Relaxed structures from a DFT study of these cases:
- an O vacancy with added S near the interface of amorphous SiO2 on amorphous InGaZnO4 (model 2)
- an O vacancy near the interface of amorphous SiO2 on amorphous InGaZnO4 (model 2)

They can include metastable forms and reference structures, such as a clean host or a free molecule. Learned potentials proposed many of the starting structures, and made any amorphous part.

A periodic cell (Ga20In20O149SSi35Zn20), relaxed in r2SCAN:
245
Lattice="11 0 0 0 11 0 0 0 26.7144" pbc="T T T"
O 7.015 1.479 0.132
In 8.401 5.827 0.101
In 0.018 9.035 0.074
Zn 9.055 1.167 0.219
O 3.526 9.039 0.157
O 7.259 3.977 0.543
Zn 10.736 3.544 0.609
O 6.682 6.927 0.762
O 6.795 9.506 0.92
Zn 5.931 0.223 0.987
O 9.762 10.547 0.978
Ga 2.574 10.514 1.101
Zn 2.688 7.54 1.24
O 9.753 7.805 1.3
Zn 2.385 2.553 1.698
O 3.978 6.217 1.721
O 4.268 0.026 1.791
O 9.568 2.411 1.784
O 1.472 9.173 1.823
O 1.046 4.068 2.012
O 1.667 0.848 2.146
O 9.095 5.333 2.091
In 8.496 9.217 2.254
Zn 10.594 0.715 2.425
Zn 10.728 6.559 2.365
In 7.913 3.432 2.566
In 5.735 6.647 2.626
O 1.514 6.823 2.945
O 3.539 3.291 2.991
In 2.852 5.219 3.198
O 6.633 1.962 3.318
Ga 4.614 10.211 3.442
O 7.496 7.613 3.464
O 8.97 10.792 3.515
Ga 1.693 8.57 3.637
O 6.779 5.049 3.664
O 3.597 8.699 3.711
In 0.089 3.562 3.784
Ga 8.526 5.967 3.839
O 6.411 10.143 3.771
Zn 4.852 2.346 4.003
Zn 1.972 0.806 4.236
O 0.185 1.589 4.224
Ga 7.399 0.643 4.401
O 9.172 4.053 4.374
O 10.104 6.722 4.431
O 3.926 0.567 4.481
O 4.465 6.215 4.474
O 0.99 9.977 4.631
Zn 10.119 0.02 5.119
O 1.579 4.625 5.053
Zn 6.934 8.641 5.13
Ga 5.781 5.112 5.354
Ga 3.758 7.66 5.511
O 8.679 1.311 5.607
O 4.634 3.593 5.586
O 1.848 7.738 5.567
O 5.074 8.953 5.986
Ga 2.817 3.574 6.064
In 0.296 6.31 6.112
O 8.409 9.502 6.055
O 6.227 0.941 6.209
O 2.395 1.762 6.155
O 6.707 6.728 6.18
In 9.047 3.23 6.359
In 4.377 0.013 6.499
O 7.075 4.231 6.451
Ga 1.158 9.44 6.479
O 0.013 10.91 6.904
O 9.587 5.294 7.087
O 4.011 6.627 7.139
Zn 7.918 0.392 7.249
O 10.955 3.006 7.24
Ga 0.923 1.454 7.277
Zn 6.176 2.665 7.271
O 2.759 9.838 7.28
Ga 7.777 5.782 7.381
Zn 5.604 7.705 7.526
O 10.963 8.282 7.509
Ga 9.159 8.827 7.545
O 2.853 4.025 7.833
O 8.073 2.279 8.058
O 1.127 6.072 8.212
Ga 3.01 5.804 8.42
O 8.387 7.386 8.425
Zn 0.042 4.446 8.526
O 4.535 0.578 8.577
O 8.47 10.145 8.707
Zn 3.44 2.408 8.782
O 1.752 1.349 8.909
O 5.473 3.065 9.021
O 7.093 5.381 9.148
O 5.486 8.733 9.059
In 3.597 9.708 9.191
Ga 0.716 7.737 9.31
O 2.641 7.708 9.646
Ga 8.629 2.674 9.749
O 10.076 1.558 9.917
Ga 8.728 6.154 9.879
Zn 9.969 10.631 9.935
O 9.507 4.388 9.963
Ga 5.701 4.557 10.075
O 3.963 5.427 10.067
O 0.518 9.462 10.133
In 7.182 9.016 10.164
Ga 0.81 2.071 10.278
In 5.348 1.342 10.469
O 1.237 3.899 10.46
O 10.514 6.837 10.485
O 3.659 2.521 10.761
O 7.392 2.06 10.967
O 3.511 10.571 11.074
O 7.926 7.197 11.188
Ga 3.516 7.099 11.251
O 6.167 10.545 11.329
Ga 2.933 4.072 11.392
Zn 10.919 4.974 11.423
O 8.82 9.797 11.386
O 0.922 1.164 11.822
O 5.207 7.7 11.822
In 1.578 10.172 11.835
O 5.927 4.596 11.931
In 7.763 0.493 12.334
O 2.61 5.81 12.273
In 9.582 8.072 12.328
O 2.684 8.407 12.479
In 4.586 9.575 12.607
In 6.688 6.408 12.743
O 10.693 3.745 13.07
O 2.862 3.428 13.165
O 10.578 6.286 13.162
O 8.312 4.97 13.295
O 6.201 1.626 13.423
Zn 6.901 3.49 13.438
Zn 1.381 7.188 13.417
O 0.193 8.992 13.431
O 9.306 0.553 13.595
In 1.177 2.151 13.568
Si 9.843 4.918 13.848
O 8.016 7.837 13.806
O 1.872 10.922 13.878
In 3.416 5.07 14.22
O 5.34 10.356 14.291
O 5.247 6.199 14.388
Si 0.862 9.937 14.647
Si 5.49 0.896 14.738
O 4.05 1.577 15.1
O 2.161 6.486 15.147
Si 9.311 0.148 15.15
O 7.193 3.456 15.346
Si 8.037 8.279 15.375
O 1.581 2.594 15.471
O 8.408 9.833 15.474
O 10.829 10.773 15.53
O 4.028 8.214 15.644
Si 5.246 7.162 15.727
O 1.522 8.935 15.708
S 10.311 4.629 15.898
O 8.942 1.419 16.023
Si 3.052 2.422 16.027
O 6.567 7.998 15.958
O 6.395 1.073 16.077
Si 2.536 7.775 16.097
O 3.773 3.971 16.155
Si 7.56 2.223 16.287
O 9.015 7.361 16.284
O 4.935 6.178 16.959
Si 9.296 6.014 17.142
O 2.939 1.911 17.539
Si 4.484 4.725 17.456
O 2.485 7.569 17.684
O 7.854 2.668 17.838
O 7.979 5.361 17.843
O 5.728 3.944 18.039
O 10.314 6.389 18.336
O 0.607 0.793 18.448
Si 7.286 4.021 18.473
O 3.445 4.864 18.663
Si 1.892 1.781 18.751
O 1.307 3.202 19.256
Si 2.529 7.941 19.258
O 9.814 9.775 19.383
O 2.944 9.475 19.532
Si 10.776 0.078 19.649
O 2.833 1.115 19.894
Si 10.786 6.615 19.862
O 1.093 7.556 19.867
O 7.391 4.018 20.093
O 3.604 7.048 20.052
Si 3.716 5.449 20.164
O 9.838 1.162 20.43
O 0.066 5.161 20.541
Si 2.518 10.672 20.545
Si 1.193 3.995 20.665
O 5.181 5.205 20.727
O 9.693 7.476 20.697
O 0.921 10.581 20.698
Si 9.26 9.029 20.757
O 2.584 4.735 21.064
O 7.664 9.088 21.079
Si 6.474 4.487 21.349
O 0.925 2.855 21.783
Si 9.329 0.646 21.888
O 7.709 0.583 22.004
O 9.785 10.046 21.962
O 3.183 10.629 21.99
O 5.91 3.24 22.22
O 7.279 5.516 22.278
Si 7.192 10.051 22.323
O 5.604 9.891 22.386
O 9.983 1.582 23.025
Si 4.368 10.669 23.059
Si 0.432 2.297 23.206
O 9.589 5.033 23.415
O 8.756 7.442 23.404
O 4.896 1.138 23.457
Si 8.215 5.91 23.537
Si 5.346 2.673 23.606
O 7.798 9.77 23.812
O 1.372 1.246 24.029
O 3.993 3.425 24.166
O 0.474 3.531 24.232
O 0.924 6.05 24.284
Si 8.845 8.689 24.431
O 3.831 9.947 24.393
Si 10.759 4.938 24.5
O 6.501 2.879 24.74
O 3.22 7.367 24.798
O 7.528 5.653 24.949
O 10.297 9.174 24.865
Si 2.057 6.395 25.387
Si 3.993 8.681 25.372
O 5.582 8.366 25.45
Si 1.231 1.284 25.657
Si 3.489 3.553 25.696
O 8.157 8.18 25.842
O 2.759 4.98 25.904
O 10.227 4.943 26.055
O 10.819 1.858 26.205
O 2.417 2.379 26.234
O 1.559 10.823 26.264
Si 6.398 2.945 26.359
O 1.318 7.159 26.606
Si 6.717 8.272 26.569
O 4.787 3.206 26.653

A periodic cell (Ga20In20O149SSi35Zn20), relaxed in r2SCAN:
245
Lattice="11 0 0 0 11 0 0 0 26.7144" pbc="T T T"
In 8.389 5.786 0.101
In 10.999 9.021 0.091
Zn 9.024 1.152 0.241
O 6.985 1.451 0.16
O 3.531 9.053 0.171
O 7.241 3.952 0.548
Zn 10.717 3.518 0.624
O 6.688 6.906 0.749
O 6.799 9.489 0.923
Zn 5.908 0.186 1.022
O 9.742 10.538 0.997
Ga 2.545 10.517 1.119
Zn 2.673 7.562 1.262
O 9.73 7.801 1.316
Zn 2.346 2.537 1.736
O 3.952 6.221 1.692
O 4.228 0.048 1.806
O 9.537 2.401 1.796
O 1.442 9.171 1.826
O 1.013 4.064 2.026
O 9.07 5.317 2.1
O 1.618 0.838 2.171
In 8.485 9.218 2.279
Zn 10.697 6.54 2.369
Zn 10.558 0.714 2.454
In 7.885 3.422 2.591
In 5.711 6.64 2.599
O 1.48 6.82 2.945
O 3.527 3.31 2.971
In 2.825 5.225 3.186
O 6.592 1.973 3.349
O 7.46 7.621 3.458
Ga 4.559 10.239 3.464
O 8.929 10.806 3.542
O 6.742 5.045 3.642
Ga 1.622 8.572 3.646
O 3.531 8.73 3.702
In 0.047 3.588 3.799
Ga 8.48 5.967 3.843
O 6.36 10.168 3.755
Zn 4.809 2.369 4.016
Zn 1.91 0.814 4.274
O 0.149 1.619 4.256
Ga 7.349 0.651 4.434
O 9.134 4.054 4.406
O 4.427 6.231 4.415
O 10.056 6.721 4.43
O 3.854 0.602 4.491
O 0.908 9.995 4.62
O 1.531 4.621 5.076
Zn 6.877 8.661 5.111
Zn 10.075 0.07 5.152
Ga 5.718 5.114 5.327
Ga 3.71 7.689 5.452
O 1.787 7.755 5.542
O 8.626 1.327 5.647
O 4.559 3.615 5.595
O 5.025 8.984 5.959
Ga 2.755 3.592 6.123
In 0.237 6.307 6.117
O 6.646 6.704 6.112
O 8.305 9.546 6.09
O 6.173 0.936 6.217
O 2.349 1.775 6.262
In 9.029 3.226 6.414
O 7.032 4.196 6.4
In 4.3 0.043 6.501
Ga 1.077 9.454 6.46
O 10.97 10.94 6.932
O 3.975 6.639 7.02
O 9.543 5.285 7.121
Zn 6.141 2.658 7.249
O 2.684 9.854 7.248
Zn 7.858 0.362 7.282
Ga 7.726 5.765 7.312
Ga 0.882 1.454 7.397
O 10.884 2.991 7.409
O 10.857 8.285 7.427
Zn 5.569 7.712 7.478
Ga 9.039 8.807 7.567
O 2.793 4.081 7.887
O 8.032 2.241 8.121
O 1.065 6.065 8.166
Ga 2.967 5.919 8.349
O 8.182 7.378 8.352
O 4.423 0.581 8.567
Zn 0.026 4.462 8.67
O 8.364 10.095 8.774
Zn 3.336 2.471 8.852
O 5.393 3.028 8.986
O 5.411 8.695 9.042
O 1.674 1.388 9.061
O 7.18 5.211 9.055
Ga 0.657 7.775 9.204
In 3.538 9.674 9.151
O 2.571 7.709 9.535
Ga 8.602 2.654 9.796
O 4.157 5.71 9.798
Ga 8.71 6.128 9.795
Ga 5.645 4.608 9.902
O 0.5 9.529 10.009
Zn 9.833 10.53 10.002
O 9.963 1.463 10.144
O 9.488 4.34 10.121
O 10.319 7.028 10.206
In 7.04 8.895 10.273
In 5.272 1.296 10.402
Ga 0.698 1.944 10.49
O 3.688 2.595 10.837
O 1.057 3.77 10.776
O 3.494 10.556 11.034
O 7.349 2.102 11.078
Ga 3.703 7.045 11.112
O 7.887 7.071 11.171
O 6.094 10.575 11.282
O 8.736 9.685 11.501
Ga 2.742 3.884 11.633
O 5.896 4.707 11.736
In 1.574 10.056 11.712
O 5.314 7.824 11.837
Zn 10.583 4.612 11.856
O 0.921 1.037 12.056
O 2.992 5.65 12.222
In 9.671 7.888 12.225
O 2.722 8.23 12.267
In 7.632 0.344 12.408
Zn 6.898 3.339 12.633
In 4.412 9.609 12.72
O 10.809 6.235 12.79
In 6.693 6.378 12.759
Zn 1.476 7.003 13.167
O 0.317 8.996 13.282
O 10.272 3.245 13.411
O 2.581 3.393 13.408
O 6.19 1.788 13.466
O 8.095 4.666 13.482
O 8.192 7.528 13.828
O 2.435 10.466 13.773
O 8.909 0.577 13.896
In 0.985 2.018 13.852
In 3.481 5.045 14.245
O 5.608 10.426 14.165
O 5.278 6.22 14.389
Si 9.199 3.943 14.453
Si 1.141 9.811 14.46
Si 5.634 0.937 14.741
O 0.16 0.019 14.966
O 2.229 6.501 15.065
O 4.191 1.489 15.244
Si 9.528 10.881 15.174
O 8.298 2.984 15.409
Si 8.176 8.026 15.367
O 9.064 9.364 15.433
O 1.675 2.37 15.697
Si 5.309 7.231 15.694
O 4.042 8.24 15.658
O 1.442 8.891 15.744
S 10.573 4.861 15.809
O 6.601 8.159 15.755
O 6.624 1.085 16.031
Si 3.191 2.373 16.129
O 3.907 3.953 16.136
Si 2.535 7.756 16.062
O 9.207 0.729 16.503
Si 8.004 1.801 16.479
O 8.723 7.056 16.518
O 5.126 6.197 16.931
Si 9.443 5.843 17.279
Si 4.691 4.718 17.405
O 2.511 7.514 17.649
O 3.176 1.977 17.683
O 5.968 3.875 17.839
O 7.98 2.355 17.994
O 8.323 4.985 18.059
O 0.754 0.83 18.448
O 10.473 6.416 18.375
Si 7.42 3.75 18.556
O 3.681 4.819 18.635
Si 2.037 1.81 18.811
Si 2.627 7.942 19.21
O 1.429 3.229 19.297
O 3.027 9.488 19.448
O 9.89 9.807 19.351
Si 10.874 0.098 19.614
Si 10.915 6.644 19.911
O 1.233 7.566 19.914
O 2.919 1.112 19.983
O 3.752 7.065 19.95
Si 3.867 5.472 20.117
O 7.346 3.729 20.165
O 9.947 1.192 20.399
Si 2.592 10.629 20.529
O 0.182 5.191 20.597
Si 1.323 4.035 20.7
O 5.331 5.249 20.686
O 9.809 7.521 20.709
Si 9.349 9.068 20.737
O 0.996 10.542 20.656
O 2.725 4.79 21.027
O 7.751 9.118 21.056
Si 6.504 4.404 21.379
O 1.072 2.909 21.834
Si 9.411 0.684 21.854
O 9.868 10.089 21.939
O 7.789 0.61 21.975
O 3.234 10.483 21.974
O 5.807 3.255 22.268
O 7.385 5.41 22.251
Si 7.272 10.077 22.304
O 5.685 9.915 22.386
O 10.052 1.641 22.978
Si 4.403 10.622 23.054
Si 0.506 2.323 23.221
O 4.843 1.121 23.44
O 9.65 5.02 23.427
O 8.75 7.416 23.389
Si 8.261 5.868 23.533
Si 5.278 2.65 23.647
O 7.877 9.782 23.788
O 1.394 1.238 24.052
O 3.93 3.391 24.217
O 0.527 3.53 24.278
O 0.951 6.05 24.306
Si 8.87 8.659 24.422
O 3.862 9.914 24.39
Si 10.798 4.932 24.533
O 6.447 2.839 24.765
O 3.24 7.346 24.838
O 7.552 5.608 24.932
O 10.327 9.116 24.862
Si 2.066 6.391 25.427
Si 4.005 8.669 25.396
O 5.593 8.356 25.459
Si 1.208 1.272 25.679
Si 3.454 3.537 25.753
O 8.163 8.166 25.826
O 2.741 4.97 25.958
O 10.239 4.936 26.076
O 10.784 1.839 26.204
O 2.379 2.367 26.286
O 1.536 10.811 26.278
Si 6.366 2.913 26.388
O 1.31 7.164 26.625
Si 6.733 8.259 26.569
O 4.76 3.184 26.693

A periodic cell (Ga20In20O149SSi35Zn20, charge +1, net moment 1 μB), relaxed in r2SCAN:
245
Lattice="11 0 0 0 11 0 0 0 26.7144" pbc="T T T"
In 8.396 5.786 0.098
In 0.002 9.024 0.09
Zn 9.029 1.158 0.239
O 6.992 1.455 0.163
O 3.535 9.052 0.174
Zn 10.729 3.52 0.615
O 7.248 3.954 0.553
O 6.697 6.903 0.752
O 6.797 9.482 0.926
Zn 5.901 0.175 0.979
O 9.739 10.542 1.009
Ga 2.551 10.516 1.116
Zn 2.676 7.56 1.257
O 9.736 7.805 1.319
Zn 2.361 2.54 1.721
O 3.955 6.221 1.7
O 4.236 0.05 1.8
O 9.555 2.406 1.805
O 1.446 9.174 1.828
O 1.027 4.068 2.019
O 9.079 5.319 2.104
O 1.629 0.842 2.176
In 8.483 9.213 2.277
Zn 10.573 0.715 2.446
Zn 10.705 6.539 2.361
In 7.894 3.423 2.586
In 5.719 6.635 2.598
O 3.511 3.3 3.002
O 1.482 6.822 2.952
In 2.825 5.225 3.184
O 6.607 1.981 3.365
O 7.464 7.619 3.466
Ga 4.568 10.236 3.452
O 6.752 5.046 3.649
Ga 1.62 8.575 3.642
O 8.942 10.801 3.552
O 3.529 8.735 3.715
In 0.05 3.579 3.778
Ga 8.489 5.968 3.841
O 6.367 10.16 3.763
Zn 4.82 2.369 4.012
Zn 1.922 0.817 4.264
O 0.155 1.613 4.264
Ga 7.351 0.644 4.432
O 9.145 4.047 4.408
O 4.436 6.227 4.425
O 10.057 6.725 4.442
O 3.865 0.597 4.485
O 0.901 9.991 4.628
Zn 10.091 0.056 5.145
O 1.529 4.617 5.078
Zn 6.882 8.653 5.117
Ga 5.734 5.114 5.33
Ga 3.711 7.687 5.45
O 4.579 3.606 5.612
O 1.785 7.753 5.551
O 8.64 1.298 5.653
O 5.028 8.977 5.97
Ga 2.763 3.584 6.106
In 0.247 6.296 6.111
O 6.657 6.706 6.141
O 8.304 9.535 6.112
O 6.184 0.931 6.211
O 2.356 1.766 6.256
In 9.032 3.214 6.402
O 7.05 4.2 6.404
In 4.306 0.034 6.489
Ga 1.083 9.437 6.467
O 10.966 10.926 6.929
O 3.962 6.641 7.03
O 9.561 5.268 7.132
Zn 6.129 2.663 7.225
Zn 7.85 0.347 7.286
Ga 7.747 5.762 7.326
O 2.684 9.86 7.252
Ga 0.888 1.44 7.384
O 10.874 2.964 7.415
Zn 5.56 7.702 7.48
O 10.87 8.28 7.463
Ga 9.057 8.807 7.581
O 2.775 4.068 7.874
O 8.021 2.232 8.11
O 1.06 6.065 8.192
Ga 2.956 5.898 8.343
O 8.252 7.359 8.389
O 4.436 0.571 8.558
Zn 0.017 4.453 8.641
Zn 3.333 2.462 8.834
O 8.356 10.086 8.791
O 5.386 3.032 8.967
O 1.676 1.37 9.053
O 7.175 5.223 9.068
O 5.415 8.672 9.053
In 3.551 9.669 9.143
Ga 0.652 7.757 9.236
O 2.566 7.726 9.562
Ga 8.593 2.647 9.782
O 4.117 5.688 9.811
Ga 8.719 6.116 9.824
Ga 5.628 4.612 9.879
O 0.451 9.499 10.044
Zn 9.816 10.54 10.021
O 9.957 1.468 10.143
O 9.482 4.33 10.128
O 10.375 6.956 10.32
In 7.044 8.899 10.273
In 5.272 1.294 10.384
Ga 0.698 1.947 10.469
O 3.685 2.59 10.821
O 1.065 3.77 10.771
O 3.489 10.552 11.028
O 7.335 2.092 11.062
Ga 3.681 7.054 11.11
O 7.895 7.075 11.187
O 6.083 10.57 11.286
O 8.722 9.69 11.532
Ga 2.76 3.898 11.611
O 5.86 4.717 11.721
In 1.572 10.051 11.701
Zn 10.6 4.598 11.833
O 5.299 7.822 11.835
O 0.907 1.027 12.029
O 2.955 5.667 12.229
In 9.655 7.899 12.256
O 2.718 8.244 12.291
In 7.611 0.35 12.416
Zn 6.843 3.331 12.586
In 6.662 6.377 12.742
In 4.417 9.621 12.711
O 10.796 6.194 12.884
Zn 1.486 7.017 13.19
O 0.307 8.969 13.289
O 10.303 3.226 13.395
O 2.614 3.384 13.385
O 6.152 1.801 13.453
O 8.071 4.612 13.459
In 1.048 1.978 13.824
O 8.188 7.467 13.838
O 2.39 10.505 13.77
O 8.868 0.635 13.915
In 3.473 5.041 14.247
O 5.593 10.443 14.175
Si 9.191 3.897 14.388
O 5.268 6.218 14.386
Si 1.115 9.815 14.459
Si 5.603 0.962 14.736
O 0.128 0.023 14.954
O 2.216 6.503 15.078
O 4.153 1.496 15.239
Si 9.499 10.894 15.163
Si 8.157 8.03 15.353
O 9.04 9.367 15.357
O 8.419 2.997 15.484
O 4.031 8.25 15.638
O 1.652 2.441 15.681
S 10.573 5.01 15.659
Si 5.292 7.235 15.687
O 6.591 8.158 15.749
O 1.431 8.898 15.74
O 6.603 1.156 16.012
Si 3.169 2.395 16.132
O 3.908 3.961 16.14
Si 2.53 7.77 16.069
O 9.165 0.679 16.526
Si 8.003 1.794 16.502
O 8.74 7.101 16.53
O 5.106 6.214 16.93
Si 9.453 5.889 17.282
Si 4.693 4.729 17.409
O 3.147 1.976 17.675
O 2.51 7.534 17.653
O 5.995 3.914 17.822
O 7.963 2.336 18.018
O 8.389 4.933 17.993
O 0.739 0.832 18.448
O 10.512 6.408 18.36
Si 7.434 3.753 18.554
O 3.689 4.808 18.642
Si 2.02 1.81 18.818
Si 2.633 7.951 19.22
O 1.416 3.234 19.294
O 9.884 9.803 19.348
O 3.035 9.493 19.462
Si 10.866 0.095 19.618
Si 10.924 6.646 19.917
O 3.754 7.061 19.945
O 1.237 7.57 19.919
O 2.911 1.118 19.982
Si 3.865 5.469 20.125
O 7.371 3.783 20.157
O 9.941 1.188 20.402
Si 2.59 10.636 20.54
O 0.176 5.191 20.594
Si 1.316 4.032 20.704
O 5.326 5.248 20.695
O 9.795 7.514 20.683
Si 9.339 9.065 20.734
O 0.993 10.539 20.653
O 2.717 4.79 21.028
O 7.743 9.111 21.054
Si 6.514 4.423 21.385
O 1.063 2.905 21.832
Si 9.406 0.677 21.859
O 9.864 10.08 21.936
O 7.785 0.603 21.974
O 3.226 10.503 21.987
O 5.838 3.256 22.266
O 7.387 5.439 22.252
Si 7.263 10.072 22.302
O 5.675 9.912 22.38
O 10.051 1.631 22.983
Si 4.405 10.63 23.058
Si 0.503 2.319 23.222
O 4.861 1.126 23.439
O 9.649 5.017 23.426
O 8.776 7.423 23.394
Si 8.269 5.88 23.535
Si 5.296 2.655 23.644
O 7.866 9.778 23.787
O 1.397 1.237 24.052
O 3.946 3.396 24.211
O 0.526 3.527 24.278
O 0.951 6.051 24.304
Si 8.872 8.669 24.424
O 3.871 9.926 24.399
Si 10.799 4.931 24.529
O 6.46 2.846 24.768
O 3.236 7.354 24.834
O 7.556 5.619 24.931
O 10.323 9.147 24.869
Si 2.067 6.393 25.423
Si 4.008 8.671 25.395
O 5.594 8.349 25.461
Si 1.214 1.273 25.678
Si 3.463 3.541 25.745
O 8.168 8.169 25.829
O 2.747 4.973 25.952
O 10.243 4.937 26.075
O 10.791 1.838 26.209
O 2.387 2.369 26.283
O 1.539 10.813 26.283
Si 6.372 2.918 26.388
O 1.311 7.163 26.626
Si 6.736 8.254 26.567
O 4.766 3.188 26.693

A periodic cell (Ga20In20O149SSi35Zn20, charge +1, net moment 1 μB), relaxed in r2SCAN:
245
Lattice="11 0 0 0 11 0 0 0 26.7144" pbc="T T T"
In 8.409 5.838 0.123
O 3.508 9.032 0.15
In 10.993 9.023 0.058
Zn 9.032 1.155 0.228
O 6.997 1.486 0.152
Zn 10.727 3.524 0.605
O 7.237 3.986 0.561
O 6.679 6.932 0.761
O 6.768 9.503 0.92
Zn 5.899 0.213 0.965
O 9.738 10.529 0.983
Ga 2.547 10.498 1.095
Zn 2.67 7.534 1.236
O 9.719 7.776 1.273
Zn 2.365 2.527 1.714
O 3.954 6.21 1.72
O 4.239 0.023 1.782
O 9.565 2.401 1.805
O 1.449 9.155 1.821
O 1.036 4.055 2.011
O 9.09 5.318 2.107
O 1.633 0.825 2.152
In 8.473 9.2 2.243
Zn 10.573 0.688 2.431
Zn 10.709 6.556 2.359
In 7.897 3.422 2.567
In 5.718 6.637 2.613
O 3.498 3.271 3.028
O 1.486 6.81 2.961
In 2.823 5.206 3.189
O 6.618 1.956 3.328
Ga 4.587 10.208 3.432
O 7.474 7.608 3.463
O 8.95 10.764 3.528
Ga 1.667 8.562 3.631
O 6.758 5.04 3.657
O 3.571 8.696 3.717
In 0.049 3.537 3.757
Ga 8.503 5.959 3.84
O 6.379 10.135 3.778
Zn 4.84 2.338 4.001
Zn 1.941 0.783 4.232
O 0.169 1.575 4.251
Ga 7.379 0.625 4.394
O 9.148 4.034 4.383
O 10.068 6.735 4.433
O 3.886 0.568 4.464
O 4.443 6.198 4.467
O 0.963 9.959 4.637
Zn 10.1 0.013 5.129
O 1.543 4.593 5.064
Zn 6.913 8.64 5.129
Ga 5.763 5.099 5.342
Ga 3.743 7.652 5.494
O 8.643 1.28 5.624
O 4.618 3.574 5.612
O 1.829 7.722 5.579
O 5.046 8.948 5.997
Ga 2.787 3.538 6.059
In 0.281 6.287 6.08
O 8.348 9.519 6.115
O 6.185 0.934 6.203
O 2.388 1.721 6.231
O 6.693 6.719 6.157
In 9.023 3.182 6.362
O 7.074 4.217 6.433
In 4.327 0.024 6.477
Ga 1.14 9.413 6.479
O 10.975 10.87 6.92
O 9.605 5.234 7.046
O 3.99 6.616 7.123
Zn 6.13 2.665 7.222
Zn 7.848 0.348 7.253
Ga 0.899 1.391 7.334
O 10.898 2.917 7.307
Ga 7.809 5.782 7.318
O 2.726 9.86 7.283
Zn 5.596 7.687 7.51
O 10.953 8.276 7.529
Ga 9.153 8.848 7.581
O 2.79 4.004 7.832
O 8.019 2.227 8.106
O 1.084 6.053 8.238
Ga 2.96 5.794 8.369
O 8.463 7.329 8.364
Zn 0.008 4.421 8.481
O 4.504 0.607 8.563
Zn 3.352 2.383 8.776
O 8.385 10.107 8.776
O 1.69 1.279 8.999
O 5.444 3.107 8.978
O 7.08 5.419 9.073
O 5.454 8.691 9.061
In 3.609 9.714 9.168
Ga 0.668 7.717 9.309
O 2.571 7.782 9.643
Ga 8.606 2.677 9.769
Ga 8.692 6.167 9.848
O 9.468 4.393 9.946
Ga 5.642 4.662 9.932
O 10.028 1.555 10.04
O 3.933 5.515 9.992
Zn 9.802 10.653 10.037
O 0.27 9.377 10.221
In 7.055 9.069 10.259
In 5.364 1.432 10.382
Ga 0.777 2.018 10.381
O 1.23 3.838 10.526
O 10.504 6.786 10.545
O 3.653 2.54 10.751
O 3.431 10.539 11.048
O 7.398 2.203 11.118
O 7.913 7.246 11.143
Ga 3.537 7.141 11.204
O 6.05 10.676 11.294
Ga 2.931 4.062 11.415
Zn 10.883 4.946 11.359
O 8.68 9.857 11.535
In 1.521 10.102 11.726
O 5.893 4.754 11.775
O 5.188 7.872 11.859
O 0.882 1.11 11.963
O 2.706 5.785 12.262
In 9.611 8.097 12.267
O 2.631 8.324 12.425
In 7.54 0.44 12.517
Zn 7.076 3.476 12.748
In 6.644 6.51 12.696
In 4.358 9.705 12.765
O 10.677 3.761 13.042
O 2.885 3.425 13.201
O 8.279 4.966 13.198
O 10.552 6.31 13.28
Zn 1.387 7.119 13.37
O 0.242 9.042 13.353
O 6.176 1.964 13.491
In 1.167 2.228 13.613
O 8.986 0.783 13.831
Si 9.792 4.915 13.79
O 8.063 7.793 13.772
O 2.331 10.617 13.773
O 5.635 10.583 14.135
In 3.488 5.095 14.205
O 5.3 6.247 14.389
Si 1.08 9.918 14.508
Si 5.607 1.097 14.755
O 0.112 0.075 15.074
O 2.186 6.49 15.139
Si 9.481 0.107 15.185
O 4.122 1.554 15.22
Si 8.136 8.207 15.339
O 8.01 3.336 15.445
O 1.648 2.631 15.497
O 8.865 9.627 15.455
O 4.042 8.252 15.604
Si 5.303 7.235 15.714
O 1.465 8.929 15.718
S 10.092 4.401 15.885
O 6.611 8.134 15.879
O 6.575 1.265 16.053
Si 3.116 2.472 16.07
O 3.863 4.016 16.14
Si 2.543 7.795 16.078
O 8.958 7.16 16.256
O 9.162 1.034 16.451
Si 7.93 2.083 16.475
O 5.06 6.227 16.949
Si 9.293 5.918 17.212
Si 4.591 4.766 17.444
O 2.982 1.999 17.585
O 2.542 7.591 17.661
O 5.826 3.905 17.95
O 7.985 2.584 18.021
O 8.042 5.277 17.992
O 10.407 6.338 18.285
O 0.64 0.834 18.425
Si 7.321 3.932 18.575
O 3.549 4.893 18.644
Si 1.911 1.825 18.772
Si 2.558 7.975 19.239
O 1.312 3.244 19.265
O 9.819 9.81 19.329
O 2.966 9.511 19.503
Si 10.788 0.106 19.613
Si 10.819 6.631 19.837
O 1.113 7.584 19.821
O 2.841 1.147 19.913
O 3.627 7.082 20.036
O 7.348 3.93 20.182
Si 3.75 5.485 20.156
O 9.858 1.189 20.401
Si 2.525 10.69 20.536
O 0.085 5.198 20.555
O 9.688 7.499 20.605
Si 1.211 4.028 20.682
O 5.209 5.247 20.727
Si 9.259 9.056 20.701
O 0.927 10.586 20.656
O 2.61 4.77 21.039
O 7.665 9.109 21.031
Si 6.44 4.479 21.411
O 0.952 2.891 21.8
Si 9.338 0.661 21.854
O 9.792 10.059 21.91
O 7.718 0.598 21.962
O 3.174 10.625 21.984
O 5.82 3.252 22.258
O 7.264 5.502 22.318
Si 7.193 10.068 22.283
O 5.604 9.912 22.354
O 9.994 1.588 22.994
Si 4.361 10.656 23.054
Si 0.437 2.303 23.208
O 9.58 5.027 23.427
O 8.75 7.441 23.393
O 4.875 1.121 23.488
Si 5.294 2.663 23.647
Si 8.213 5.912 23.561
O 7.802 9.781 23.767
O 1.365 1.244 24.035
O 3.937 3.401 24.203
O 0.461 3.521 24.251
O 0.913 6.039 24.289
Si 8.834 8.699 24.411
O 3.816 9.912 24.37
Si 10.749 4.929 24.514
O 6.459 2.889 24.765
O 3.209 7.339 24.81
O 10.287 9.182 24.846
O 7.535 5.669 24.977
Si 2.037 6.382 25.4
O 5.566 8.355 25.445
Si 3.977 8.661 25.367
Si 1.204 1.27 25.662
Si 3.452 3.542 25.736
O 8.139 8.215 25.826
O 2.721 4.967 25.94
O 10.221 4.935 26.07
O 10.788 1.839 26.206
O 2.384 2.361 26.267
O 1.529 10.806 26.263
Si 6.371 2.952 26.385
O 1.293 7.157 26.609
Si 6.704 8.274 26.559
O 4.757 3.201 26.688
